Relaxed surfaces of Cs2Mg2PtTiSb2O12 (P-1)

Miller indices refer to the conventional cell with roughly a = 10.1 Å, b = 10.6 Å, c = 6.1 Å, alpha = 107.0°, beta = 90.5°, gamma = 88.7°. A slab's termination, or an adsorbate's site, needn't be the most stable one. Unless it was free, the lattice is the bulk crystal's, which may come from another functional.

A (111) slab (12 Cs, 12 Mg, 72 O, 6 Pt, 12 Sb and 6 Ti atoms), relaxed in r2SCAN with the first 47 atoms held:
120
Lattice="11.9266 0 0 4.9278 12.8119 0 0 0 29.5459" pbc="T T F"
O 7.19 0.857 12.351
Sb 10.45 12.729 12.406
O 10.136 1.457 12.511
O 8.92 11.463 12.489
O 1.2 1.534 12.62
O 4.288 1.443 12.684
O 8.632 3.607 12.999
O 2.761 3.591 13.095
O 11.586 3.605 13.128
Mg 7.297 5.127 13.26
O 8.984 6.506 13.283
O 5.595 3.955 13.448
Mg 8.4 1.734 13.745
O 9.66 9.243 13.835
Pt 11.566 1.718 13.908
Ti 8.066 8.124 13.908
O 6.473 7.006 13.982
Mg 2.805 1.703 14.072
O 10.538 12.294 14.369
O 7.149 9.743 14.534
Mg 8.836 11.122 14.557
O 16.474 12.643 14.689
O 13.372 12.658 14.722
O 7.501 12.642 14.818
O 6.917 1.994 15.133
O 10.005 1.903 15.197
O 1.069 1.98 15.306
O 7.213 4.786 15.328
Sb 5.682 3.519 15.411
O 4.016 2.58 15.466
Cs 9.985 4.706 15.513
Cs 1.898 4.684 15.667
Sb 6.803 0.117 15.815
O 8.132 7.715 15.916
Ti 9.958 0.134 15.966
O 4.786 5.364 16.015
Pt 6.459 6.54 15.966
Sb 1.188 0.151 16.116
Cs 11.02 8.395 16.264
Cs 14.86 8.373 16.418
Sb 7.236 9.56 16.521
O 8.903 10.499 16.465
O 5.705 8.293 16.603
O 11.849 11.099 16.625
O 14.84 11.176 16.734
O 6.001 11.086 16.798
O 5.417 0.437 17.113
Cs 13.241 7.908 7.186
Cs 4.171 1.789 8.297
O 13.69 5.344 8.466
O 4.573 4.792 8.677
O 11.375 6.74 8.766
O 11.723 9.836 8.817
Mg 10.432 8.365 9.307
O 8.76 7.255 9.422
O 12.712 12.379 9.69
Pt 2.958 4.887 9.758
Mg 11.786 5.21 9.834
Ti 11.376 11.25 9.875
O 9.526 10.199 10.009
Mg 6.031 4.777 10.076
O 8.717 2.621 10.193
O 5.373 0.096 10.433
Mg 7.217 1.418 10.463
O 2.95 3.075 10.567
O 11.642 3.158 10.568
O 5.813 2.935 10.717
O 10.099 5.156 11.008
O 13.35 5.06 11.1
O 4.335 5.118 11.247
Sb 8.906 6.709 11.243
O 7.183 5.784 11.319
O 10.475 7.991 11.372
Sb 9.873 3.232 11.532
Cs 4.973 7.809 11.683
O 11.351 10.849 11.835
Ti 13.035 3.37 11.92
Pt 9.661 9.704 11.881
Sb 4.401 3.296 12.02
O 7.963 8.559 11.966
Cs 6.218 11.619 12.017
Cs 14.244 11.524 12.076
O 11.503 0.403 17.273
O 8.371 0.451 17.254
Mg 4.128 1.937 17.357
O 5.819 3.339 17.397
O 2.398 0.832 17.536
Mg 10.075 11.403 17.839
Ti 5.006 4.947 17.979
O 6.488 6.105 18.02
Pt 13.271 11.38 17.992
O 3.324 3.759 18.133
Mg 4.547 11.354 18.275
O 3.862 6.55 18.463
O 7.338 9.14 18.504
O 13.176 9.437 18.638
Mg 5.631 7.983 18.697
O 4.283 9.449 19.066
O 10.171 9.411 19.1
O 11.684 11.72 19.235
O 8.592 11.675 19.308
Sb 2.424 0.403 19.426
O 14.706 11.552 19.45
O 4.075 1.548 19.45
Cs 6.89 1.687 19.643
O 5.801 12.211 19.731
O 4.938 4.552 19.948
Cs 10.847 1.52 19.957
Sb 14.545 9.603 20.023
Pt 3.32 3.296 20.084
Sb 8.502 9.838 20.086
Ti 11.5 10.248 20.314
O 1.792 2.059 20.352
Sb 3.827 6.353 20.38
Cs 7.876 5.91 20.575
O 5.479 7.223 20.667
O 14.565 7.823 20.833
O 2.574 4.977 20.893
O 13.139 10.046 21.274
O 10.228 10.576 21.425

A (021) slab (16 Cs, 16 Mg, 96 O, 8 Pt, 16 Sb and 8 Ti atoms), relaxed in r2SCAN with the first 87 atoms held:
160
Lattice="10.1423 0 0 0.3309 18.3991 0 0 0 32.0651" pbc="T T F"
Mg 2.305 1.817 12.414
O 1.617 3.725 12.384
O 8.576 0.051 12.529
Sb 7.812 1.898 12.591
O 6.809 3.634 12.588
O 3.66 18.358 12.564
O 1.197 16.911 12.917
Cs 3.598 13.271 13.008
O 9.292 13.195 13.072
Mg 10.32 15.116 13.129
Ti 5.045 0.57 13.343
O 4.22 2.314 13.307
Pt 10.282 9.77 13.343
O 1.189 11.524 13.264
O 9.232 8.016 13.422
O 6.2 17.225 13.379
Mg 0.101 4.424 13.557
O 1.128 6.345 13.614
Cs 6.823 6.269 13.677
O 9.224 2.629 13.769
O 6.761 1.182 14.122
O 3.612 15.906 14.098
Sb 2.609 17.642 14.095
O 1.514 1.089 14.157
O 8.804 15.815 14.302
Mg 8.115 17.723 14.272
Cs 3.455 4.683 14.634
O 1.203 14.16 14.566
Sb 10.23 12.614 14.737
O 9.345 10.834 14.771
O 1.077 8.898 14.928
Ti 10.231 7.223 15.027
O 6.214 14.584 15.022
Pt 5.325 16.423 15.027
O 4.436 18.261 15.032
O 9.242 5.548 15.127
Sb 0.089 1.832 15.318
O 0.974 3.612 15.283
Cs 6.864 9.762 15.42
O 9.115 0.286 15.489
Mg 2.534 15.122 15.782
O 1.846 17.03 15.753
O 3.558 13.264 15.932
O 8.805 13.356 15.897
Sb 8.04 15.203 15.96
O 7.038 16.939 15.956
O 1.095 11.817 16.286
O 9.19 8.101 16.441
Cs 3.496 8.177 16.377
Mg 10.218 10.022 16.497
O 1.087 6.43 16.632
Pt 10.18 4.676 16.712
O 6.098 12.132 16.747
Ti 5.274 13.876 16.712
O 4.449 15.62 16.676
O 9.13 2.922 16.791
Mg 0.33 17.729 16.926
Cs 6.721 1.175 17.046
O 1.026 1.251 16.982
O 9.453 15.934 17.138
O 3.51 10.812 17.467
Sb 2.507 12.548 17.463
O 1.742 14.395 17.526
O 6.989 14.487 17.491
Mg 8.013 12.629 17.641
O 8.702 10.721 17.67
O 1.101 9.066 17.935
Cs 3.684 17.989 18.003
O 9.243 5.74 18.14
Sb 10.128 7.52 18.105
O 0.975 3.804 18.296
Ti 10.129 2.129 18.396
O 6.112 9.49 18.391
Pt 5.223 11.329 18.396
O 4.334 13.167 18.401
O 9.14 0.454 18.496
Sb 0.318 15.137 18.687
O 1.203 16.918 18.652
Cs 6.762 4.669 18.789
O 9.344 13.591 18.857
O 1.744 11.936 19.122
Mg 2.432 10.028 19.151
O 3.456 8.17 19.301
O 8.703 8.263 19.266
Sb 7.938 10.109 19.329
O 6.936 11.845 19.325
O 0.993 6.723 19.654
O 1.283 17.763 7.288
O 9.572 15.501 8.306
Ti 10.422 17.131 8.461
Cs 6.765 1.611 8.646
Cs 2.444 8.292 9.076
O 3.474 5.204 9.32
Cs 3.29 0.003 9.383
O 1.034 3.471 9.452
O 9.275 0.066 9.624
Pt 10.333 14.828 10.049
O 1.312 16.59 10.025
Mg 10.159 2.019 10.062
O 5.977 3.809 10.056
O 9.413 13.108 10.066
Ti 4.959 5.908 10.387
O 6.782 6.071 10.474
Sb 2.294 4.313 10.588
O 3.406 2.598 10.734
O 1.388 6.149 10.667
O 4.5 7.516 10.715
O 8.562 2.588 10.941
Mg 7.776 4.486 10.952
O 1.021 0.867 11.251
O 9.439 15.936 11.398
Sb 10.38 17.742 11.391
O 6.04 1.25 11.642
Ti 10.071 12.362 11.65
O 1.176 13.938 11.569
Pt 5.103 3.1 11.658
O 9.427 10.692 11.779
O 4.216 4.875 11.868
O 1.011 8.71 11.853
Sb 0.274 6.928 12.009
Cs 6.886 14.754 11.968
O 9.164 5.465 12.092
O 8.894 3.082 19.713
Mg 10.159 4.893 19.722
Ti 5.144 8.851 19.997
O 9.31 16.305 20.041
Pt 10.266 17.937 20.017
O 0.813 1.405 20.061
O 6.08 7.06 20.129
O 4.335 10.547 20.076
Mg 0.321 12.654 20.246
O 1.2 14.496 20.28
Cs 7.02 14.65 20.387
O 9.315 10.86 20.504
Cs 3.493 2.975 20.66
O 6.839 9.423 20.848
O 3.445 5.73 20.92
Sb 2.442 7.444 20.874
O 1.663 9.276 20.925
Mg 7.903 7.638 21.02
O 8.883 5.673 21.134
Sb 9.584 2.348 21.35
Cs 3.361 13.175 21.412
O 8.967 0.542 21.529
O 0.829 3.694 21.502
Pt 5.153 6.272 21.821
O 4.222 8.074 21.758
O 6.094 4.495 21.987
Sb 0.276 10.123 22.076
O 0.858 11.918 22.075
O 9.113 8.651 22.201
Mg 0.545 5.279 22.509
O 1.5 6.896 22.502
O 8.494 3.209 22.735
Sb 7.856 5.103 22.659
O 6.861 6.821 22.759
Mg 10.183 7.749 23.551
Cs 6.176 9.555 23.601
O 9.3 5.788 23.811
O 0.749 9.547 23.843

A (102) slab (16 Cs, 16 Mg, 96 O, 8 Pt, 16 Sb and 8 Ti atoms), relaxed in r2SCAN with the first 67 atoms held:
160
Lattice="10.6224 0 0 -2.0444 21.1834 0 0 0 29.0827" pbc="T T F"
O 0.891 1.489 12.438
O 0.023 11.954 12.364
O 6.543 6.906 12.511
Pt 2.608 2.527 12.587
O 8.371 8.795 12.617
Ti 1.586 13.119 12.587
O 5.423 17.443 12.557
O 4.325 3.566 12.736
O 7.251 19.332 12.662
O 3.149 14.284 12.81
O 5.949 9.772 13.139
Cs 3.879 6.272 13.19
O 7.846 11.648 13.191
Mg 9.112 13.247 13.215
O 8.855 1.141 13.297
Sb 10.149 2.642 13.31
O 4.948 20.415 13.308
O 1.29 3.845 13.43
Mg 7.517 5.18 13.397
O 0.342 14.369 13.414
Sb 6.518 15.791 13.376
O 6.068 1.917 13.778
Cs 3.22 9.982 13.942
O 4.867 12.48 13.892
Cs 0.072 6.507 14.026
Pt 6.957 8.244 13.984
Ti 5.935 18.836 13.984
O 9.048 4.009 14.075
O 7.847 14.572 14.19
O 2.003 12.644 14.537
Sb 7.397 0.698 14.592
O 2.95 2.119 14.553
Mg 6.398 11.309 14.571
Sb 3.766 13.846 14.658
O 5.06 15.348 14.671
O 6.923 17.257 14.66
Mg 4.803 3.242 14.752
O 6.069 4.841 14.777
O 7.966 6.717 14.828
Cs -0.586 10.217 14.778
O 0.144 2.204 15.157
O -1.032 12.923 15.231
O 4.62 18.341 15.305
Ti 1.707 3.37 15.381
O 5.544 7.693 15.351
Pt 0.685 13.961 15.381
O 6.448 20.229 15.411
O 7.372 9.582 15.456
O 2.402 15 15.53
O 3.27 4.535 15.604
O 6.07 0.023 15.933
O 7.967 1.899 15.985
Mg 9.233 3.498 16.009
Cs 1.956 17.706 15.983
O 5.069 10.666 16.102
O 6.932 12.575 16.09
Sb 8.225 14.077 16.103
O 0.463 4.62 16.208
Sb 6.639 6.042 16.17
O -0.633 15.279 16.224
Mg 5.594 16.614 16.19
O 4.145 13.351 16.571
Cs 3.341 0.233 16.735
O 4.988 2.731 16.686
Ti 6.056 9.087 16.778
Cs 8.771 17.941 16.82
Pt 5.034 19.679 16.778
O 6.605 10.792 8.214
O 7.628 0.259 8.263
Cs 4.781 8.307 8.417
Cs 4.749 16.037 8.528
O 3.858 11.206 8.758
Sb 7.066 20.451 8.839
O 4.668 0.694 8.9
O 6.64 13.717 8.953
Mg 6.562 1.626 9.138
O 8.055 3.197 9.11
Mg 7.926 9.663 9.104
Sb 5.634 12.124 9.178
O 0.727 11.311 9.405
O 1.93 0.766 9.58
O 8.817 8.017 9.581
Pt 2.534 12.293 9.74
O 7.191 16.789 9.681
Ti 3.494 1.588 9.836
O 7.052 5.853 9.926
O 4.168 13.36 9.949
O 5.14 2.919 10.082
O 5.984 19.393 10.236
O 9.741 0.345 10.362
Mg 0.465 1.839 10.44
O 8.754 10.883 10.449
Cs 0.615 8.527 10.52
O 6.678 9.037 10.53
Sb -0.496 12.295 10.547
Mg 7.353 14.83 10.513
Sb 8.236 4.287 10.592
O 1.154 13.558 10.616
O 2.222 3.047 10.703
Cs 3.227 19.704 10.741
Ti 7.697 7.243 10.857
O 8.992 13.749 11.024
O 6.805 1.037 11.098
O 5.974 11.682 11.056
Pt 6.89 17.858 11.196
O 9.761 3.19 11.386
Cs 0.07 16.277 11.366
O 8.947 5.836 11.61
O 2.79 11.83 11.696
Cs -0.713 20.025 11.748
Mg 6.289 21.047 11.734
O 3.897 1.173 11.773
Sb 5.661 2.371 11.856
Sb 7.281 10.376 11.854
O 7.006 3.844 12.016
Mg 4.687 13.108 11.957
O 5.984 14.603 11.951
O 7.909 16.379 12.102
O 7.12 15.462 16.848
O 8.062 4.927 16.924
O 1.065 13.445 17.232
O 2.155 2.891 17.321
Sb 3.849 4.12 17.374
Mg 6.649 1.789 17.496
O 7.048 7.488 17.487
Sb 5.506 12.196 17.457
Mg 2.787 14.625 17.545
O 5.261 5.47 17.571
Cs 10.156 0.448 17.748
O 4.162 16.141 17.677
O 6.026 18.145 17.688
O 3.413 19.123 17.761
O 8.837 13.58 17.895
O 9.761 3.227 18.011
O 4.606 8.229 17.951
Pt 0.827 4.207 18.209
O 6.561 10.396 18.199
Ti -0.26 14.91 18.159
O 5.391 20.992 18.299
O 1.363 15.608 18.471
O 2.685 5.047 18.615
O 6.154 0.322 18.848
Sb 8.365 4.491 18.835
O 4.292 11.235 18.78
O 6.048 13.397 18.763
Mg 7.395 14.864 18.814
O 7.216 3.019 18.956
Mg 5.825 6.766 19.008
O -1.423 15.912 18.975
Sb 5.019 17.144 19.051
O -0.433 5.351 19.225
Pt 5.097 9.562 19.27
Ti 3.288 19.838 19.436
Cs 8.708 8.502 19.695
O 1.682 20.186 19.665
O 7.424 5.857 19.758
O 6.303 16.144 19.896
Cs 2.202 7.298 20.172
O 4.146 18.288 20.278
O 5.076 8.046 20.401

A (102) slab (16 Cs, 16 Mg, 96 O, 8 Pt, 16 Sb and 8 Ti atoms), relaxed in r2SCAN with the first 67 atoms held:
160
Lattice="10.6224 0 0 -2.0444 21.1834 0 0 0 29.0827" pbc="T T F"
O 0.891 1.489 12.438
O 0.023 11.954 12.364
O 6.543 6.906 12.511
Pt 2.608 2.527 12.587
O 8.371 8.795 12.617
Ti 1.586 13.119 12.587
O 5.423 17.443 12.557
O 4.325 3.566 12.736
O 7.251 19.332 12.662
O 3.149 14.284 12.81
O 5.949 9.772 13.139
Cs 3.879 6.272 13.19
O 7.846 11.648 13.191
Mg 9.112 13.247 13.215
O 8.855 1.141 13.297
Sb 10.149 2.642 13.31
O 4.948 20.415 13.308
O 1.29 3.845 13.43
Mg 7.517 5.18 13.397
O 0.342 14.369 13.414
Sb 6.518 15.791 13.376
O 6.068 1.917 13.778
Cs 3.22 9.982 13.942
O 4.867 12.48 13.892
Cs 0.072 6.507 14.026
Pt 6.957 8.244 13.984
Ti 5.935 18.836 13.984
O 9.048 4.009 14.075
O 7.847 14.572 14.19
O 2.003 12.644 14.537
Sb 7.397 0.698 14.592
O 2.95 2.119 14.553
Mg 6.398 11.309 14.571
Sb 3.766 13.846 14.658
O 5.06 15.348 14.671
O 6.923 17.257 14.66
Mg 4.803 3.242 14.752
O 6.069 4.841 14.777
O 7.966 6.717 14.828
Cs -0.586 10.217 14.778
O 0.144 2.204 15.157
O -1.032 12.923 15.231
O 4.62 18.341 15.305
Ti 1.707 3.37 15.381
O 5.544 7.693 15.351
Pt 0.685 13.961 15.381
O 6.448 20.229 15.411
O 7.372 9.582 15.456
O 2.402 15 15.53
O 3.27 4.535 15.604
O 6.07 0.023 15.933
O 7.967 1.899 15.985
Mg 9.233 3.498 16.009
Cs 1.956 17.706 15.983
O 5.069 10.666 16.102
O 6.932 12.575 16.09
Sb 8.225 14.077 16.103
O 0.463 4.62 16.208
Sb 6.639 6.042 16.17
O -0.633 15.279 16.224
Mg 5.594 16.614 16.19
O 4.145 13.351 16.571
Cs 3.341 0.233 16.735
O 4.988 2.731 16.686
Ti 6.056 9.087 16.778
Cs 8.771 17.941 16.82
Pt 5.034 19.679 16.778
O 6.603 10.793 8.217
O 7.637 0.261 8.255
Cs 4.762 8.343 8.41
Cs 4.745 16.018 8.515
O 3.856 11.216 8.752
Sb 7.067 20.446 8.838
O 4.675 0.662 8.918
O 6.641 13.717 8.953
Mg 6.576 1.619 9.143
O 8.055 3.191 9.117
Mg 7.927 9.666 9.105
Sb 5.628 12.127 9.178
O 0.718 11.326 9.395
O 1.925 0.808 9.558
O 8.825 8.023 9.592
Pt 2.527 12.306 9.731
O 7.184 16.79 9.681
Ti 3.512 1.586 9.832
O 7.062 5.853 9.922
O 4.167 13.366 9.95
O 5.136 2.911 10.077
O 5.982 19.396 10.236
O 9.744 0.342 10.361
Mg 0.452 1.847 10.437
O 6.678 9.036 10.53
O 8.754 10.886 10.452
Sb -0.498 12.304 10.547
Mg 7.348 14.827 10.513
Sb 8.236 4.292 10.592
Cs 0.612 8.577 10.558
O 1.147 13.568 10.618
O 2.225 3.046 10.713
Cs 3.232 19.687 10.783
Ti 7.699 7.249 10.858
O 8.986 13.752 11.032
O 6.806 1.037 11.101
O 5.972 11.682 11.056
Pt 6.888 17.859 11.194
O 9.761 3.19 11.386
Cs 0.069 16.273 11.364
O 8.944 5.834 11.618
O 2.783 11.833 11.713
Cs -0.717 20.026 11.731
Mg 6.292 21.046 11.735
O 3.896 1.173 11.771
Sb 5.663 2.371 11.858
Sb 7.28 10.378 11.853
O 7.001 3.844 12.013
Mg 4.679 13.105 11.956
O 5.982 14.603 11.953
O 7.907 16.381 12.101
O 8.061 4.924 16.926
O 7.122 15.462 16.85
O 1.064 13.446 17.228
O 2.157 2.887 17.319
Sb 3.847 4.121 17.375
Mg 6.648 1.796 17.496
O 7.056 7.488 17.482
Sb 5.501 12.188 17.458
Mg 2.797 14.619 17.546
O 5.262 5.468 17.57
Cs 10.159 0.452 17.744
O 4.161 16.143 17.678
O 6.027 18.145 17.687
O 3.413 19.122 17.762
O 4.618 8.224 17.922
O 8.839 13.579 17.898
O 9.757 3.223 18.013
Pt 0.828 4.193 18.224
O 6.539 10.38 18.217
Ti -0.27 14.905 18.161
O 5.392 20.987 18.302
O 1.365 15.577 18.484
O 2.689 5.031 18.633
O 6.157 0.324 18.847
Sb 8.363 4.489 18.838
O 4.273 11.236 18.775
O 6.046 13.392 18.762
Mg 7.389 14.86 18.815
O 7.209 3.02 18.962
Mg 5.82 6.776 19.001
O -1.423 15.916 18.975
Sb 5.02 17.146 19.051
O -0.433 5.334 19.249
Pt 5.05 9.552 19.264
Ti 3.292 19.84 19.436
Cs 8.808 8.475 19.562
O 1.685 20.184 19.669
O 7.423 5.863 19.752
O 6.302 16.142 19.897
O 4.15 18.291 20.279
O 4.999 8.024 20.384
Cs 2.255 7.009 20.551

A (001) slab (8 Cs, 8 Mg, 48 O, 4 Pt, 8 Sb and 4 Ti atoms), relaxed in r2SCAN with the first 33 atoms held:
80
Lattice="10.1423 0 0 0.1268 10.6216 0 0 0 29.5539" pbc="T T F"
O 0.95 4.742 12.447
O 4.207 10.245 12.425
O 9.091 0.241 12.509
Mg 10.091 6.606 12.948
O 1.002 1.934 13.052
Cs 6.696 1.916 13.149
O 3.383 7.832 13.196
O 8.575 7.89 13.412
Ti 10.104 3.51 13.587
Pt 5.096 8.821 13.587
O 1.617 9.751 13.763
Cs 3.369 5.104 14.025
O 6.809 9.809 13.978
O 9.064 5.085 14.123
Mg 10.117 0.413 14.226
O 9.115 2.278 14.727
O 0.975 6.779 14.666
O 5.985 7.396 14.749
Cs 3.328 1.297 14.894
Mg 2.305 8.294 14.996
Sb 7.812 8.47 15.082
O 0.96 3.915 15.331
O 4.22 9.246 15.371
O 9.224 9.782 15.528
Sb 10.001 5.692 15.778
O 0.847 0.881 16.075
O 8.576 7.002 16.205
O 3.329 6.953 16.29
Pt 10.053 2.609 16.505
Ti 5.045 7.92 16.505
O 6.761 8.887 16.72
O 1.514 8.838 16.805
O 9.116 4.338 16.935
Cs 3.36 6.461 8.609
O 1.143 8.403 8.72
Mg 2.457 9.741 9.296
O 4.23 10.576 9.303
O 0.728 5.702 9.364
Sb 10.152 7.517 9.993
O 0.71 2.568 10.054
O 8.693 8.667 10.197
Cs 3.613 2.465 10.325
Pt 10.087 4.406 10.642
O 3.336 8.532 10.555
Ti 5.17 9.838 10.752
O 1.456 0.009 10.909
O 6.448 0.209 10.955
O 9.193 6.092 11.124
Sb 0.094 1.355 11.454
O 0.957 7.829 11.698
O 5.973 8.357 11.748
O 9.088 3.07 11.858
Mg 7.865 9.3 11.966
Sb 2.385 9.118 12.129
Cs 6.727 5.741 12.386
Sb 10.248 10.158 17.232
O 0.868 6.031 17.491
O 8.964 1.313 17.645
O 6.044 6.548 17.652
Sb 2.272 7.358 18.002
Mg 7.867 7.698 18.051
O 0.866 2.951 18.203
Cs 6.537 3.5 18.248
O 4.175 8.324 18.225
O 9.227 9.077 18.434
O 1.014 0.242 18.726
Mg 10.001 4.682 18.759
O 3.362 5.955 18.963
O 8.721 6.126 19.287
Pt 5.032 6.851 19.28
Ti 9.849 1.692 19.397
O 1.563 7.969 19.635
O 6.721 7.918 19.826
O 9.134 3.252 19.893
Mg 0.417 9.474 19.928
O 5.928 5.448 20.467
O 9.509 0.471 20.687
Sb 7.584 6.428 20.76
Cs 7.309 10.068 21.937
O 8.197 7.054 22.363

A (2-31) slab (16 Cs, 16 Mg, 96 O, 8 Pt, 16 Sb and 8 Ti atoms), relaxed in r2SCAN with the first 58 atoms held:
160
Lattice="14.6706 0 0 -4.6938 15.3036 0 0 0 27.5834" pbc="T T F"
O 4.324 0.988 11.767
O 3.643 15.286 11.763
Sb 3.584 8.171 12.035
O -1.097 4.072 12.065
O 10.972 4.542 12.125
Cs 9.107 6.875 12.061
Mg 6.372 0.384 12.156
O 1.639 8.497 12.193
O 5.627 7.563 12.269
O -0.925 8.978 12.387
O 3.41 6.256 12.55
Mg 9.835 1.017 12.61
O 1.181 13.748 12.587
Ti 5.266 5.601 12.778
Ti 12.601 5.601 12.778
Mg 0.697 10.185 12.946
O 7.122 4.947 13.007
O 4.657 12.758 12.97
O 11.456 2.225 13.169
O 4.904 3.639 13.288
O 8.893 2.706 13.363
O -0.44 6.66 13.431
Mg 4.159 10.818 13.4
Sb 6.948 3.032 13.521
Cs 1.425 4.328 13.496
O 11.628 7.131 13.492
O 6.208 10.214 13.79
O 2.195 11.221 13.793
Cs 12.957 0.008 13.92
O 3.913 8.751 13.926
O -0.462 11.778 13.878
O 6.464 1.23 13.998
Sb 10.489 3.727 14.042
Pt -1.486 8.252 14.178
Pt 5.85 8.252 14.178
Sb 1.21 12.777 14.315
Cs 3.437 1.192 14.437
O 7.787 7.753 14.431
O 5.235 15.274 14.358
O 12.162 4.726 14.479
O 9.504 5.283 14.563
O 5.491 6.29 14.567
Sb 4.752 13.472 14.835
O 0.071 9.373 14.865
O -2.531 9.844 14.925
Cs 10.274 12.176 14.861
Mg 7.54 5.686 14.956
O 2.806 13.798 14.993
O 6.795 12.865 15.069
O 0.243 14.279 15.187
O 4.578 11.557 15.35
O 7.042 3.746 15.387
Mg 11.003 6.319 15.41
Ti -0.902 10.903 15.578
Ti 6.433 10.903 15.578
Mg 6.558 0.183 15.746
O 10.519 2.756 15.77
O 8.289 10.248 15.807
O -1.963 12.987 6.916
O -0.754 5.099 8.024
Cs -1.944 7.654 8.032
Sb 13.577 3.253 8.08
Cs 5.56 4.886 8.191
Cs -4.383 14.492 8.184
O -0.501 14.836 8.164
Sb 3.562 8.501 8.404
Pt -0.97 12.867 8.357
O 7.376 14.956 8.521
O 2.852 4.448 8.706
O 5.079 9.57 8.814
O -1.24 11.064 8.843
O 0.904 12.478 8.826
O 2.45 10.004 8.89
Cs 7.975 1.432 9.035
O 8.191 12.129 8.958
Pt 6.826 13.267 9.146
O 0.405 3.075 9.438
Mg 0.598 10.286 9.441
O 2.26 0.918 9.474
O 4.501 2.239 9.48
Sb 2.329 2.807 9.462
O 5.173 14.526 9.489
O 12.437 3.749 9.612
Ti 4.236 0.321 9.766
O 0.001 8.473 9.794
Mg 3.96 10.936 9.848
Mg -0.575 4.912 10.213
O 3.531 7.453 10.162
O 1.305 14.96 10.246
Ti 11.516 0.427 10.268
O 5.602 12.211 10.266
O -0.855 13.513 10.297
O 10.443 1.87 10.632
Mg 2.953 5.531 10.596
O 3.074 12.674 10.562
Sb 1.132 13.033 10.732
O 13.022 1.258 10.806
O 1.003 5.908 10.918
Cs 7.108 9.868 10.872
O 5.019 4.897 10.971
O -1.634 6.48 11.045
O 2.739 3.409 11.249
O 0.65 11.237 11.206
Sb 4.615 13.734 11.246
Pt 4.708 2.923 11.401
Pt 12.017 2.953 11.384
Sb 0.046 7.521 11.432
Cs -2.409 11.264 11.546
O 6.63 2.458 11.611
O 4.068 9.979 11.573
O 6.323 14.731 11.786
O -2.015 7.553 15.993
O 10.07 8.025 16.108
O 6.077 8.94 16.089
Mg 9.878 0.827 16.196
O 0.717 11.951 16.19
O -1.889 12.541 16.205
Sb 8.126 8.346 16.33
O 12.106 0.197 16.529
O 8.005 1.282 16.496
Cs 2.598 9.727 16.51
O 5.326 1.853 16.735
O 5.07 14.073 16.707
O 7.671 6.542 16.812
Sb 11.646 9.064 16.891
Pt -0.312 13.533 17.01
Pt 6.967 13.533 17.037
Sb 7.043 2.791 17.232
O 11.072 5.229 17.288
Cs 4.654 6.354 17.28
O -1.384 10.147 17.281
O -1.138 15.165 17.32
O 10.677 10.694 17.387
O 6.65 11.597 17.401
O 8.851 12.979 17.486
Sb 10.703 3.409 17.581
Mg 8.681 10.919 17.636
O 1.295 14.496 17.689
O 8.808 3.686 17.906
O 6.308 4.355 18.037
Mg -2.519 11.907 18.037
O 12.511 2.798 18.14
Ti 12.238 0.854 18.186
O 10.4 1.497 18.17
O 8.375 9.006 18.154
Ti 5.211 0.808 18.36
Mg 7.952 5.39 18.41
Cs -1.252 6.075 18.525
O 11.508 8.205 18.585
O -0.661 12.625 18.561
Cs 1.636 1.877 18.759
O 13.96 0.375 18.894
O 6.737 1.691 18.905
O 6.996 14.347 18.86
Mg 9.684 7.818 19.022
O -3.505 13.307 19.023
Sb 9.34 13.75 19.283
Cs 3.868 14.695 19.366
O 3.994 0.906 19.6
O 8.862 6.33 19.777
